Relaxed structures from a DFT study of Al on Zn's site at the inversion domain boundary of the type IDB* on (10-10) in ZnO (P63mc)

They can include metastable forms and reference structures, such as a clean host or a free molecule. Learned potentials proposed many of the starting structures, and made any amorphous part.

A guest at one site (AlO144Zn143, charge +1), relaxed in r2SCAN:
288
Lattice="9.7068 0 0 0 10.4233 0 0 0 33.7427" pbc="T T T"
O -0.001 3.213 0.895
O 3.237 3.213 0.895
O 6.471 3.213 0.907
Zn 0 5.192 0.87
Zn 3.236 5.192 0.87
Zn 6.471 5.193 0.876
O 0 8.425 0.886
O 3.236 8.425 0.886
O 6.471 8.425 0.89
Zn 3.237 10.403 0.869
Zn 6.471 10.404 0.874
Zn 9.705 10.403 0.869
O 1.618 0.603 1.821
O 4.852 0.606 1.825
O 8.09 0.607 1.825
Zn 1.618 2.58 1.802
Zn 4.85 2.583 1.815
Zn 8.093 2.583 1.816
O 1.618 5.815 1.824
O 4.851 5.812 1.827
O 8.092 5.812 1.827
Zn 1.618 7.793 1.797
Zn 4.852 7.791 1.801
Zn 8.09 7.791 1.801
O 1.618 3.208 3.697
O 4.84 3.204 3.718
O 8.103 3.204 3.718
Zn 1.618 5.189 3.673
Zn 4.855 5.187 3.679
Zn 8.088 5.187 3.679
O 1.618 8.402 3.69
O 4.847 8.409 3.69
O 8.096 8.409 3.69
Zn 1.618 10.378 3.665
Zn 4.854 10.386 3.673
Zn 8.089 10.386 3.673
O 0.006 0.598 4.618
O 3.23 0.598 4.618
O 6.471 0.586 4.619
Zn 0.012 2.561 4.595
Zn 3.224 2.561 4.595
Zn 6.471 2.555 4.593
O 0.002 5.785 4.643
O 3.234 5.785 4.643
O 6.471 5.809 4.62
Zn 0.001 7.767 4.601
Zn 3.235 7.767 4.601
Zn 6.471 7.784 4.595
O 6.471 3.211 6.472
Zn 0.011 5.187 6.506
Zn 3.225 5.187 6.506
Zn 6.471 5.202 6.488
O 0.01 8.428 6.482
O 3.226 8.428 6.482
O 6.471 8.412 6.48
Zn 3.255 10.388 6.47
Zn 6.471 10.392 6.491
Zn 9.688 10.388 6.47
O 0.148 3.144 6.572
O 3.087 3.144 6.572
O 1.618 0.748 7.347
O 4.847 0.597 7.391
O 8.096 0.597 7.391
Al 1.618 2.551 7.393
Zn 4.857 2.617 7.378
Zn 8.085 2.617 7.378
O 1.618 5.779 7.426
O 4.843 5.768 7.406
O 8.1 5.768 7.406
Zn 1.618 7.801 7.385
Zn 4.852 7.811 7.384
Zn 8.091 7.811 7.384
O 1.618 2.724 9.169
O 4.847 2.67 9.334
O 8.095 2.67 9.334
O 1.618 7.905 9.344
O 4.852 7.873 9.344
O 8.091 7.873 9.344
Zn 1.618 0.618 9.372
Zn 4.865 0.639 9.368
Zn 8.077 0.639 9.368
Zn 4.854 5.848 9.384
Zn 8.088 5.848 9.384
Zn 1.618 5.881 9.401
Zn 3.237 3.283 10.245
Zn 9.706 3.283 10.245
O 6.471 0.032 10.271
O 0.007 0.054 10.251
O 3.229 0.054 10.251
Zn 6.471 3.27 10.262
O 0.006 5.249 10.28
O 3.23 5.249 10.28
O 6.471 5.246 10.279
Zn 3.244 8.484 10.27
Zn 6.471 8.471 10.268
Zn 9.699 8.484 10.27
O 0.016 2.647 12.093
O 3.22 2.647 12.093
O 6.471 2.644 12.123
O 0 7.864 12.13
O 3.236 7.864 12.131
O 6.471 7.856 12.134
Zn 0.001 0.671 12.155
Zn 3.235 0.671 12.155
Zn 6.471 0.67 12.158
Zn -0.001 5.889 12.167
Zn 3.236 5.889 12.167
Zn 6.471 5.881 12.165
O 1.618 0.039 13.061
O 4.85 0.038 13.06
O 8.093 0.038 13.06
Zn 1.618 3.276 13.075
Zn 4.845 3.266 13.062
Zn 8.097 3.266 13.062
O 4.851 5.243 13.068
O 8.091 5.243 13.068
O 1.618 5.252 13.071
Zn 1.618 8.482 13.082
Zn 4.855 8.481 13.082
Zn 8.087 8.481 13.082
Zn 4.852 0.66 14.949
Zn 8.09 0.66 14.949
O 1.618 2.638 14.924
O 4.849 2.638 14.918
O 8.093 2.638 14.918
O 4.853 7.848 14.935
O 8.089 7.848 14.935
O 1.618 7.851 14.935
Zn 1.618 0.659 14.95
Zn 1.618 5.873 14.957
Zn 4.853 5.869 14.953
Zn 8.089 5.869 14.953
O 0 0.03 15.867
O 3.235 0.03 15.867
O 6.471 0.03 15.864
Zn 0 3.262 15.877
Zn 3.236 3.262 15.877
Zn 6.471 3.259 15.868
O 0 5.24 15.871
O 3.236 5.24 15.871
O 6.471 5.238 15.869
Zn -0.001 8.474 15.884
Zn 3.236 8.474 15.884
Zn 6.471 8.473 15.883
Zn 0 0.654 17.749
Zn 3.236 0.654 17.749
Zn 6.471 0.654 17.747
O 0 2.632 17.734
O 3.236 2.632 17.734
O 6.471 2.633 17.728
Zn 6.471 5.864 17.75
O 0 7.844 17.74
O 3.236 7.844 17.74
O 6.471 7.843 17.739
Zn 0 5.865 17.752
Zn 3.236 5.865 17.752
O 1.618 0.026 18.673
O 4.854 0.027 18.672
O 8.088 0.027 18.672
Zn 1.618 3.259 18.679
Zn 4.855 3.259 18.677
Zn 8.088 3.259 18.677
O 1.618 5.237 18.675
O 4.854 5.237 18.674
O 8.088 5.237 18.674
Zn 1.618 8.471 18.683
Zn 4.854 8.471 18.683
Zn 8.088 8.471 18.683
Zn 4.854 0.654 20.55
Zn 8.089 0.654 20.55
O 1.618 2.633 20.542
O 4.854 2.633 20.54
O 8.089 2.633 20.54
O 1.618 7.844 20.545
O 4.853 7.844 20.544
O 8.089 7.844 20.544
Zn 1.618 0.654 20.551
Zn 1.618 5.865 20.552
Zn 4.854 5.865 20.551
Zn 8.089 5.865 20.551
O 0 0.029 21.477
O 3.236 0.029 21.477
O 6.471 0.029 21.477
Zn -0.001 3.265 21.475
Zn 3.236 3.265 21.475
Zn 6.471 3.265 21.475
O 0 5.24 21.478
O 3.236 5.24 21.478
O 6.471 5.24 21.478
Zn 0 8.477 21.477
Zn 3.236 8.477 21.477
Zn 6.471 8.477 21.477
O 0 2.633 23.345
O 3.236 2.633 23.345
O 6.471 2.633 23.345
O 0 7.845 23.346
O 3.236 7.845 23.346
O 6.471 7.845 23.346
Zn 0 0.652 23.358
Zn 3.236 0.652 23.358
Zn 6.471 0.652 23.358
Zn 0 5.864 23.359
Zn 3.236 5.864 23.359
Zn 6.471 5.864 23.359
O 1.618 0.052 24.27
O 4.853 0.052 24.27
O 8.089 0.052 24.27
Zn 1.618 3.234 24.259
Zn 4.853 3.234 24.259
Zn 8.089 3.234 24.259
O 1.618 5.263 24.271
O 4.853 5.263 24.27
O 8.089 5.263 24.27
Zn 1.618 8.446 24.259
Zn 4.853 8.446 24.259
Zn 8.089 8.446 24.259
Zn 1.618 0.022 26.237
Zn 4.854 0.021 26.237
Zn 8.089 0.021 26.237
O 1.618 3.203 26.231
O 4.854 3.203 26.23
O 8.089 3.203 26.23
Zn 1.618 5.232 26.238
Zn 4.854 5.232 26.237
Zn 8.089 5.232 26.237
O 1.618 8.415 26.23
O 4.854 8.415 26.23
O 8.089 8.415 26.23
Zn 0 2.602 27.14
Zn 3.236 2.602 27.14
Zn 6.471 2.602 27.139
Zn 0 7.814 27.137
Zn 3.236 7.814 27.137
Zn 6.471 7.814 27.137
O 0 0.621 27.155
O 3.236 0.621 27.155
O 6.471 0.621 27.154
O 0 5.832 27.155
O 3.236 5.832 27.155
O 6.471 5.832 27.155
O -0.001 3.222 29.025
O 3.237 3.222 29.025
O 6.471 3.222 29.025
Zn 0 5.197 29.02
Zn 3.236 5.197 29.02
Zn 6.471 5.198 29.02
O 0 8.434 29.022
O 3.236 8.434 29.022
O 6.471 8.434 29.022
Zn 0 10.41 29.02
Zn 3.236 10.41 29.02
Zn 6.471 10.41 29.02
Zn 1.618 2.596 29.947
Zn 4.854 2.597 29.949
Zn 8.088 2.597 29.949
Zn 1.618 7.808 29.943
Zn 4.854 7.808 29.944
Zn 8.089 7.808 29.944
O 1.618 0.617 29.956
O 4.854 0.618 29.957
O 8.089 0.618 29.957
O 1.618 5.829 29.956
O 4.854 5.829 29.957
O 8.089 5.829 29.957
O 1.618 3.22 31.83
O 4.856 3.221 31.833
O 8.087 3.221 31.833
Zn 1.618 5.199 31.814
Zn 4.855 5.199 31.815
Zn 8.088 5.199 31.815
O 1.618 8.432 31.825
O 4.855 8.433 31.826
O 8.088 8.433 31.826
Zn 1.618 10.411 31.814
Zn 4.855 10.411 31.815
Zn 8.088 10.411 31.815
Zn -0.001 2.592 32.749
Zn 3.236 2.592 32.749
Zn 0 7.803 32.743
Zn 3.236 7.803 32.743
Zn 6.471 7.803 32.747
O 0 0.614 32.761
O 3.236 0.614 32.761
O 6.471 0.614 32.765
Zn 6.471 2.593 32.758
O 0 5.824 32.761
O 3.236 5.824 32.761
O 6.471 5.824 32.766

A guest at one site (AlO144Zn143, charge +1), relaxed in r2SCAN:
288
Lattice="9.7068 0 0 0 10.4233 0 0 0 33.7427" pbc="T T T"
O 0 3.22 0.882
O 3.233 3.22 0.887
O 6.473 3.22 0.887
Zn 0 5.199 0.868
Zn 3.235 5.2 0.871
Zn 6.471 5.2 0.871
O 0 8.428 0.892
O 3.231 8.436 0.893
O 6.476 8.436 0.894
Zn 0 10.404 0.872
Zn 3.23 10.414 0.885
Zn 6.477 10.414 0.885
O 4.853 0.612 1.831
Zn 1.615 2.593 1.796
Zn 4.853 2.591 1.798
Zn 8.091 2.593 1.796
O 1.616 5.819 1.826
O 4.853 5.828 1.817
O 8.091 5.82 1.826
Zn 1.618 7.796 1.806
Zn 4.853 7.805 1.802
Zn 8.089 7.796 1.806
O 1.603 0.611 1.852
O 8.104 0.611 1.852
O 1.604 3.198 3.69
O 4.853 3.218 3.682
O 8.102 3.198 3.69
Zn 1.615 5.186 3.678
Zn 4.853 5.198 3.671
Zn 8.092 5.186 3.677
O 1.613 8.431 3.698
O 4.853 8.43 3.689
O 8.093 8.431 3.698
Zn 1.629 10.399 3.689
Zn 4.853 10.408 3.685
Zn 8.077 10.399 3.69
O 3.229 0.615 4.63
O 6.477 0.615 4.63
Zn 0 2.578 4.604
Zn 3.24 2.591 4.593
Zn 6.467 2.591 4.593
O 0 5.832 4.627
O 3.231 5.813 4.616
O 6.475 5.813 4.616
Zn 0 7.789 4.591
Zn 3.241 7.785 4.599
Zn 6.466 7.785 4.599
O 0 0.546 4.792
O 0 3.212 6.473
O 3.227 3.21 6.477
O 6.48 3.21 6.478
Zn 0 5.194 6.489
Zn 3.233 5.202 6.49
Zn 6.473 5.202 6.49
O 3.23 8.444 6.474
O 6.477 8.444 6.474
O 0 8.603 6.48
Al 0 10.4 6.492
Zn 3.237 10.416 6.491
Zn 6.469 10.416 6.491
O 1.475 0.535 7.32
O 8.232 0.535 7.32
O 4.853 0.597 7.396
Zn 1.617 2.645 7.387
Zn 4.853 2.638 7.392
Zn 8.09 2.645 7.387
O 1.608 5.828 7.387
O 4.853 5.8 7.394
O 8.099 5.829 7.387
Zn 1.625 7.839 7.388
Zn 4.853 7.83 7.384
Zn 8.082 7.839 7.388
O 1.619 2.627 9.326
O 8.088 2.627 9.326
O 4.853 2.664 9.347
O 1.611 7.884 9.34
O 4.853 7.868 9.343
O 8.096 7.883 9.34
Zn 1.607 0.621 9.365
Zn 4.854 0.642 9.38
Zn 8.101 0.622 9.365
Zn 4.854 5.84 9.373
Zn 1.615 5.856 9.373
Zn 8.092 5.856 9.373
O 3.225 0.027 10.244
O 6.482 0.027 10.243
O 0 0.022 10.263
Zn 0 3.252 10.262
Zn 3.232 3.261 10.267
Zn 6.475 3.261 10.267
O 0 5.228 10.261
O 3.228 5.238 10.263
O 6.479 5.238 10.263
Zn 0 8.465 10.287
Zn 3.238 8.466 10.268
Zn 6.469 8.466 10.268
Zn 3.232 0.655 12.145
Zn 6.475 0.655 12.145
O 0 2.631 12.12
O 3.232 2.629 12.124
O 6.475 2.629 12.124
O 0 7.836 12.138
O 3.234 7.845 12.128
O 6.473 7.844 12.128
Zn 0 0.657 12.158
Zn 0 5.861 12.156
Zn 3.235 5.869 12.155
Zn 6.472 5.869 12.155
O 4.854 0.023 13.049
O 1.619 0.021 13.06
O 8.089 0.021 13.06
Zn 1.618 3.254 13.077
Zn 4.854 3.253 13.071
Zn 8.089 3.254 13.077
O 1.619 5.232 13.065
O 4.854 5.232 13.061
O 8.088 5.232 13.065
Zn 1.619 8.464 13.083
Zn 4.854 8.466 13.076
Zn 8.088 8.464 13.083
Zn 1.619 0.646 14.947
Zn 4.854 0.646 14.939
Zn 8.088 0.646 14.947
O 1.617 2.624 14.931
O 4.854 2.624 14.927
O 8.09 2.624 14.931
Zn 4.854 5.857 14.946
O 1.618 7.836 14.937
O 4.854 7.836 14.931
O 8.089 7.836 14.937
Zn 1.618 5.857 14.95
Zn 8.089 5.857 14.95
O 0 0.018 15.866
O 3.238 0.018 15.864
O 6.469 0.018 15.864
Zn 3.237 3.25 15.877
Zn 6.47 3.25 15.877
Zn 0 3.25 15.88
O 0 5.229 15.869
O 3.237 5.229 15.868
O 6.47 5.229 15.868
Zn 0 8.462 15.882
Zn 3.237 8.462 15.881
Zn 6.47 8.462 15.881
Zn 0 0.645 17.747
Zn 3.237 0.645 17.745
Zn 6.471 0.645 17.745
O 0 2.623 17.738
O 3.236 2.624 17.736
O 6.471 2.624 17.736
Zn 0 5.857 17.749
Zn 3.236 5.856 17.747
Zn 6.471 5.856 17.747
O 0 7.835 17.741
O 3.236 7.835 17.739
O 6.471 7.835 17.739
O 1.619 0.019 18.672
O 4.854 0.019 18.673
O 8.088 0.019 18.672
Zn 1.619 3.252 18.679
Zn 4.854 3.252 18.679
Zn 8.089 3.252 18.679
O 1.618 5.231 18.674
O 4.854 5.23 18.674
O 8.089 5.231 18.674
Zn 1.618 8.464 18.681
Zn 4.854 8.464 18.681
Zn 8.089 8.464 18.681
Zn 1.618 0.649 20.548
Zn 4.854 0.649 20.548
Zn 8.089 0.649 20.548
O 1.618 2.629 20.543
O 4.854 2.629 20.543
O 8.089 2.629 20.543
Zn 1.618 5.861 20.549
Zn 4.854 5.861 20.549
Zn 8.089 5.861 20.549
O 1.618 7.841 20.545
O 4.854 7.84 20.545
O 8.089 7.841 20.545
O 0 0.027 21.478
O 3.236 0.026 21.478
O 6.471 0.027 21.478
Zn 0 3.262 21.474
Zn 3.236 3.262 21.474
Zn 6.471 3.262 21.474
O 0 5.238 21.478
O 3.236 5.238 21.478
O 6.471 5.238 21.478
Zn 0 8.474 21.475
Zn 3.236 8.474 21.476
Zn 6.471 8.474 21.476
O 0 2.633 23.346
O 3.236 2.633 23.346
O 6.471 2.633 23.346
O 0 7.846 23.347
O 3.236 7.845 23.348
O 6.471 7.845 23.348
Zn 0 0.652 23.356
Zn 3.236 0.652 23.356
Zn 6.471 0.652 23.356
Zn 0 5.864 23.356
Zn 3.236 5.864 23.356
Zn 6.471 5.864 23.356
O 1.618 0.053 24.271
O 4.853 0.053 24.271
O 8.089 0.053 24.271
Zn 1.618 3.236 24.257
Zn 4.854 3.236 24.257
Zn 8.089 3.236 24.257
O 1.618 5.265 24.27
O 4.853 5.265 24.27
O 8.089 5.265 24.27
Zn 1.618 8.448 24.259
Zn 4.854 8.448 24.259
Zn 8.089 8.448 24.259
Zn 1.618 0.024 26.238
Zn 4.853 0.024 26.237
Zn 8.088 0.024 26.238
O 1.618 3.206 26.23
O 4.853 3.206 26.229
O 8.089 3.206 26.23
Zn 1.618 5.236 26.235
Zn 4.853 5.236 26.235
Zn 8.089 5.236 26.235
O 1.618 8.419 26.232
O 4.853 8.418 26.232
O 8.089 8.419 26.232
Zn 0 2.605 27.135
Zn 3.236 2.605 27.136
Zn 6.471 2.605 27.136
Zn 0 7.817 27.138
Zn 3.236 7.817 27.139
Zn 6.471 7.817 27.139
O 0 0.624 27.156
O 3.236 0.624 27.158
O 6.471 0.624 27.158
O 0 5.836 27.154
O 3.236 5.836 27.154
O 6.471 5.836 27.154
O 0 3.226 29.021
O 3.236 3.226 29.022
O 6.47 3.226 29.022
Zn 0 5.202 29.018
Zn 3.236 5.202 29.019
Zn 6.47 5.202 29.019
O 0 8.438 29.024
O 3.236 8.438 29.025
O 6.47 8.438 29.025
Zn 0 10.413 29.02
Zn 3.237 10.413 29.022
Zn 6.47 10.413 29.022
Zn 1.618 2.6 29.941
Zn 4.853 2.6 29.944
Zn 8.089 2.6 29.941
Zn 1.618 7.812 29.945
Zn 4.853 7.813 29.949
Zn 8.089 7.812 29.945
O 1.618 0.621 29.96
O 4.853 0.621 29.966
O 8.089 0.621 29.96
O 1.618 5.833 29.955
O 4.853 5.834 29.957
O 8.089 5.833 29.955
O 1.618 3.226 31.824
O 4.853 3.226 31.828
O 8.088 3.226 31.824
Zn 1.618 5.204 31.812
Zn 4.853 5.205 31.815
Zn 8.088 5.204 31.812
O 1.618 8.438 31.829
O 4.853 8.439 31.832
O 8.089 8.438 31.829
Zn 1.618 10.415 31.816
Zn 4.853 10.417 31.825
Zn 8.088 10.415 31.816
Zn 0 2.597 32.739
Zn 3.235 2.597 32.743
Zn 6.472 2.598 32.743
Zn 0 7.808 32.746
Zn 3.235 7.81 32.749
Zn 6.472 7.81 32.749
O 0 0.618 32.768
O 3.232 0.618 32.774
O 6.475 0.618 32.774
O 0 5.83 32.76
O 3.235 5.832 32.762
O 6.472 5.832 32.762

A guest at one site (AlO144Zn143, charge +1), relaxed in r2SCAN:
288
Lattice="9.7068 0 0 0 10.4233 0 0 0 33.7427" pbc="T T T"
O 0.001 3.202 0.894
O 3.224 3.197 0.916
O 6.486 3.197 0.916
Zn 0.002 5.183 0.864
Zn 3.24 5.18 0.87
Zn 6.47 5.181 0.87
O 0.002 8.397 0.887
O 3.231 8.404 0.889
O 6.479 8.404 0.889
Zn 0.002 10.371 0.866
Zn 3.235 10.38 0.875
Zn 6.475 10.38 0.875
O 1.611 0.589 1.827
O 4.855 0.581 1.822
O 8.099 0.589 1.827
Zn 1.608 2.555 1.794
Zn 4.855 2.553 1.799
Zn 8.102 2.554 1.794
O 1.618 5.783 1.831
O 4.855 5.8 1.816
O 8.092 5.783 1.832
Zn 1.619 7.77 1.806
Zn 4.855 7.779 1.8
Zn 8.092 7.77 1.806
O 4.855 3.193 3.679
Zn 1.617 5.172 3.681
Zn 4.855 5.181 3.674
Zn 8.094 5.172 3.681
O 1.608 8.419 3.685
O 4.855 8.397 3.682
O 8.103 8.419 3.686
Zn 1.626 10.382 3.678
Zn 4.855 10.374 3.682
Zn 8.084 10.382 3.678
O 1.476 3.131 3.763
O 8.235 3.131 3.762
O 3.231 0.594 4.608
O 6.479 0.594 4.608
O 0.002 0.765 4.607
Al 0.002 2.556 4.6
Zn 3.245 2.558 4.603
Zn 6.466 2.558 4.603
O 0.002 5.782 4.614
O 3.227 5.783 4.604
O 6.484 5.783 4.604
Zn 0.002 7.756 4.601
Zn 3.234 7.768 4.599
Zn 6.477 7.768 4.599
O 0.001 3.145 6.292
O 3.232 3.218 6.45
O 6.476 3.218 6.449
Zn 0.002 5.189 6.495
Zn 3.242 5.201 6.501
Zn 6.468 5.202 6.501
O 0.002 8.435 6.452
O 3.232 8.413 6.462
O 6.478 8.413 6.462
Zn 0.002 10.399 6.505
Zn 3.241 10.392 6.496
Zn 6.469 10.392 6.496
O 1.617 0.598 7.377
O 4.855 0.592 7.387
O 8.093 0.599 7.377
Zn 1.629 2.615 7.369
Zn 4.855 2.621 7.379
Zn 8.08 2.616 7.369
O 1.607 5.776 7.396
O 4.855 5.803 7.398
O 8.102 5.775 7.396
Zn 1.616 7.82 7.385
Zn 4.855 7.834 7.389
Zn 8.094 7.82 7.385
O 1.606 2.682 9.311
O 4.854 2.67 9.332
O 8.101 2.682 9.311
O 1.617 7.877 9.336
O 4.854 7.884 9.343
O 8.092 7.877 9.336
Zn 1.617 0.647 9.368
Zn 4.854 0.642 9.371
Zn 8.092 0.647 9.368
Zn 1.617 5.853 9.384
Zn 4.854 5.858 9.382
Zn 8.091 5.853 9.384
O 0.001 0.042 10.262
O 3.232 0.043 10.262
O 6.477 0.043 10.262
Zn 0.001 3.275 10.272
Zn 3.233 3.27 10.256
Zn 6.475 3.27 10.256
O 3.236 5.249 10.271
O 6.472 5.249 10.271
O 0 5.251 10.278
Zn 0.001 8.483 10.268
Zn 3.234 8.484 10.266
Zn 6.475 8.484 10.266
O 0 2.645 12.126
O 3.232 2.647 12.119
O 6.474 2.647 12.119
O 0 7.862 12.13
O 3.234 7.859 12.129
O 6.472 7.86 12.129
Zn 0 0.669 12.154
Zn 3.234 0.672 12.152
Zn 6.472 0.672 12.152
Zn -0.001 5.887 12.164
Zn 3.235 5.884 12.157
Zn 6.471 5.884 12.158
O 1.618 0.039 13.066
O 4.853 0.039 13.062
O 8.088 0.039 13.066
Zn 1.618 3.271 13.075
Zn 4.853 3.269 13.067
Zn 8.088 3.271 13.075
O 1.618 5.249 13.07
O 4.853 5.248 13.067
O 8.088 5.249 13.07
Zn 1.618 8.483 13.079
Zn 4.853 8.482 13.075
Zn 8.088 8.483 13.079
Zn 1.616 0.663 14.948
Zn 4.852 0.663 14.945
Zn 8.087 0.663 14.948
O 1.616 2.641 14.933
O 4.852 2.641 14.927
O 8.087 2.641 14.933
Zn 4.852 5.874 14.948
O 1.616 7.853 14.936
O 4.852 7.853 14.933
O 8.087 7.853 14.936
Zn 1.617 5.874 14.951
Zn 8.087 5.874 14.952
O 3.235 0.034 15.87
O 6.469 0.034 15.87
O 9.705 0.034 15.871
Zn 3.235 3.266 15.877
Zn 6.468 3.266 15.877
Zn 9.705 3.267 15.878
O 3.235 5.245 15.872
O 6.469 5.245 15.872
O 9.705 5.245 15.873
Zn 3.235 8.479 15.879
Zn 6.469 8.479 15.879
Zn 9.705 8.479 15.88
Zn 3.233 0.661 17.747
Zn 6.468 0.661 17.747
Zn 9.704 0.661 17.748
O 3.234 2.64 17.739
O 6.468 2.64 17.739
O 9.704 2.64 17.74
Zn 3.233 5.872 17.748
Zn 6.468 5.872 17.748
Zn 9.704 5.872 17.749
O 3.233 7.851 17.741
O 6.469 7.851 17.741
O 9.704 7.851 17.742
O 1.616 0.035 18.676
O 4.851 0.035 18.676
O 8.086 0.035 18.676
Zn 1.616 3.267 18.679
Zn 4.851 3.267 18.679
Zn 8.086 3.267 18.679
O 1.616 5.246 18.677
O 4.851 5.246 18.677
O 8.086 5.246 18.677
Zn 1.616 8.479 18.68
Zn 4.851 8.479 18.68
Zn 8.086 8.479 18.68
Zn 1.615 0.663 20.549
Zn 4.85 0.663 20.549
Zn 8.086 0.663 20.549
O 1.615 2.643 20.546
O 4.85 2.643 20.546
O 8.086 2.643 20.546
Zn 1.615 5.875 20.55
Zn 4.85 5.875 20.55
Zn 8.086 5.875 20.55
O 1.615 7.854 20.547
O 4.85 7.854 20.547
O 8.086 7.854 20.547
O 3.233 0.04 21.482
O 6.468 0.039 21.481
O 9.704 0.04 21.482
Zn 3.233 3.275 21.475
Zn 6.468 3.275 21.474
Zn 9.704 3.275 21.475
O 3.233 5.251 21.482
O 6.468 5.251 21.482
O 9.704 5.251 21.482
Zn 3.233 8.487 21.475
Zn 6.468 8.487 21.474
Zn 9.704 8.487 21.475
O 3.233 2.644 23.349
O 6.469 2.644 23.349
O 9.704 2.644 23.349
O 3.233 7.856 23.349
O 6.469 7.856 23.349
O 9.704 7.856 23.349
Zn 3.233 0.663 23.357
Zn 6.469 0.663 23.357
Zn 9.704 0.663 23.358
Zn 3.233 5.875 23.358
Zn 6.469 5.875 23.357
Zn 9.704 5.875 23.358
O 1.615 0.063 24.275
O 4.851 0.063 24.274
O 8.086 0.063 24.275
Zn 1.615 3.245 24.259
Zn 4.851 3.245 24.258
Zn 8.086 3.245 24.259
O 1.615 5.274 24.274
O 4.851 5.274 24.274
O 8.086 5.274 24.274
Zn 1.615 8.458 24.257
Zn 4.851 8.458 24.257
Zn 8.086 8.458 24.257
Zn 1.617 0.029 26.238
Zn 4.852 0.029 26.237
Zn 8.087 0.029 26.238
O 1.617 3.21 26.235
O 4.852 3.21 26.234
O 8.087 3.21 26.235
Zn 1.617 5.24 26.237
Zn 4.852 5.24 26.236
Zn 8.087 5.24 26.237
O 1.617 8.422 26.233
O 4.852 8.422 26.232
O 8.087 8.422 26.232
Zn 3.235 2.607 27.139
Zn 6.469 2.606 27.139
Zn 9.705 2.606 27.137
Zn 3.235 7.818 27.135
Zn 6.469 7.818 27.135
Zn 9.705 7.818 27.134
O 3.235 0.625 27.161
O 6.469 0.625 27.161
O 9.705 0.625 27.16
O 3.235 5.837 27.16
O 6.469 5.837 27.16
O 9.705 5.837 27.158
O 0 3.22 29.03
O 3.237 3.22 29.032
O 6.468 3.22 29.032
Zn 0 5.195 29.017
Zn 3.236 5.195 29.018
Zn 6.47 5.195 29.018
O 0 8.432 29.025
O 3.236 8.433 29.026
O 6.47 8.433 29.026
Zn 0 10.407 29.019
Zn 3.237 10.408 29.021
Zn 6.469 10.408 29.021
Zn 1.618 2.591 29.945
Zn 8.088 2.591 29.945
Zn 1.618 7.803 29.94
Zn 4.853 7.803 29.944
Zn 8.088 7.803 29.94
O 1.618 0.613 29.961
O 4.853 0.613 29.967
O 8.088 0.613 29.961
Zn 4.853 2.592 29.954
O 1.618 5.824 29.958
O 4.853 5.823 29.962
O 8.089 5.824 29.958
O 1.62 3.209 31.835
O 4.854 3.209 31.847
O 8.088 3.209 31.835
Zn 1.619 5.188 31.809
Zn 4.854 5.189 31.814
Zn 8.089 5.188 31.809
O 1.619 8.422 31.827
O 4.854 8.423 31.831
O 8.089 8.422 31.827
Zn 1.62 10.4 31.813
Zn 4.854 10.401 31.82
Zn 8.088 10.4 31.813
Zn 0.001 2.576 32.742
Zn 0.001 7.79 32.737
Zn 3.235 7.789 32.743
Zn 6.473 7.789 32.742
O 0.001 0.6 32.766
O 3.234 0.602 32.771
O 6.474 0.602 32.771
Zn 3.233 2.579 32.756
Zn 6.475 2.579 32.756
O 0.001 5.811 32.76
O 3.235 5.81 32.764
O 6.474 5.809 32.764
